Relaxed structures: SrZrO3/BaHf0.5Sn0.5O3 on SrZrO3(001)

Each layer is strained to the substrate's lattice, and an alloy is one ordered cell. In a superlattice, the layers' middles were held while the interfaces relaxed.

Bulk BaHf0.5Sn0.5O3, strained in its (001) plane, started from a⁻a⁻c⁻ tilts (BaHf0.5Sn0.5O3), relaxed in r2SCAN:
{"group": "I4/m", "cell": {"a": 5.812, "c": 8.358}, "sites": [["Ba", "4d", 0, 0.5, 0.25], ["Hf", "2a", 0, 0, 0], ["O", "4e", 0, 0, 0.2502], ["O", "8h", 0.249, 0.7506, 0.5], ["Sn", "2b", 0, 0, 0.5]]}

A superlattice of the two layers (11 Ba, 6 Hf, 72 O, 5 Sn, 13 Sr and 13 Zr atoms), relaxed in r2SCAN:
120
Lattice="5.812 0 0 0 5.812 0 -0.0001 0 49.6726" pbc="T T T"
O 4.178 1.272 0.137
O 4.55 4.186 0.134
O 0.127 0.008 2.089
O 2.785 2.916 2.1
Ba 5.807 2.893 2.118
Ba 2.915 5.8 2.12
O 4.387 1.465 4.136
O 4.346 4.38 4.137
O 1.477 1.419 4.239
Hf 2.896 2.902 4.189
O 1.425 4.334 4.24
Sn 0.01 5.808 4.179
O 2.935 2.905 6.279
Ba 5.811 2.903 6.277
Ba 2.909 5.809 6.277
O 5.781 5.811 6.268
Hf 0 0 8.358
O 1.458 1.458 8.357
O 4.354 1.458 8.36
Sn 2.906 2.906 8.358
O 1.458 4.354 8.357
O 4.354 4.354 8.36
O 0.002 0 10.449
Ba 2.906 0 10.448
Ba 0 2.906 10.448
O 2.904 2.906 10.446
Sn 0 0 12.537
O 1.448 1.448 12.539
O 4.364 1.448 12.536
Hf 2.906 2.906 12.537
O 1.448 4.364 12.539
O 4.364 4.364 12.536
Ba 2.906 0 14.627
O 5.81 0 14.625
Ba 0 2.906 14.627
O 2.908 2.906 14.628
Hf 0.006 0 16.713
O 1.447 1.466 16.692
O 4.348 1.455 16.742
Sn 2.899 2.909 16.712
O 4.358 4.35 16.733
O 1.46 4.362 16.68
Ba 2.906 0.007 18.8
O 2.831 2.919 18.792
Ba 5.806 2.91 18.789
O 0.069 5.796 18.806
O 4.389 1.482 20.773
O 4.32 4.407 20.828
Sn 5.802 0.008 20.892
Hf 2.916 2.913 20.887
O 1.488 1.408 20.98
O 1.441 4.364 21.008
Sr 2.93 0.066 22.89
Ba 0.007 2.932 22.931
O 5.565 0.018 22.951
O 3.072 2.809 22.951
O 1.74 4.628 24.761
O 1.232 1.681 24.913
Zr 0.035 5.787 25.043
Zr 2.896 2.893 25.052
O 4.158 1.235 25.27
O 4.596 4.129 25.289
O 0.394 0.047 27.096
Sr 5.796 2.733 27.096
O 2.513 3.04 27.099
Sr 2.934 5.658 27.06
O 4.149 1.239 28.816
O 4.578 4.137 28.851
Zr 2.914 2.91 29.151
Zr 5.807 5.806 29.15
O 1.245 1.66 29.441
O 1.66 4.563 29.477
Sr 2.87 0.169 31.197
O 3.339 2.791 31.2
Sr 0.037 3.072 31.193
O 5.377 5.713 31.2
O 1.249 1.658 32.927
O 1.657 4.564 32.927
Zr 0 0 33.249
Zr 2.906 2.906 33.249
O 4.155 1.248 33.572
O 4.563 4.154 33.572
O 0.433 0.105 35.302
Sr 5.776 2.737 35.302
O 2.473 3.011 35.302
Sr 2.942 5.643 35.302
O 4.155 1.248 37.033
O 4.563 4.154 37.033
Zr 0 0 37.355
Zr 2.906 2.906 37.355
O 1.249 1.658 37.678
O 1.657 4.564 37.678
Sr 2.87 0.169 39.408
O 3.339 2.801 39.408
Sr 0.036 3.075 39.408
O 5.379 5.707 39.408
O 1.25 1.659 41.135
O 1.656 4.565 41.134
Zr -0.001 0.002 41.456
Zr 2.907 2.908 41.455
O 4.155 1.25 41.781
O 4.564 4.156 41.78
O 0.43 0.109 43.507
Sr 5.777 2.739 43.513
O 2.476 3.017 43.504
Sr 2.941 5.645 43.513
O 4.14 1.237 45.261
O 4.58 4.145 45.264
Zr 0.011 0.002 45.556
Zr 2.895 2.908 45.55
O 1.222 1.691 45.858
O 1.685 4.597 45.859
Sr 2.897 0.156 47.631
O 3.276 2.821 47.599
Sr 0.009 3.059 47.631
O 5.452 5.736 47.614
O 1.281 1.624 49.44
O 1.613 4.541 49.439
Hf 5.791 0.025 49.649
Zr 2.925 2.932 49.645
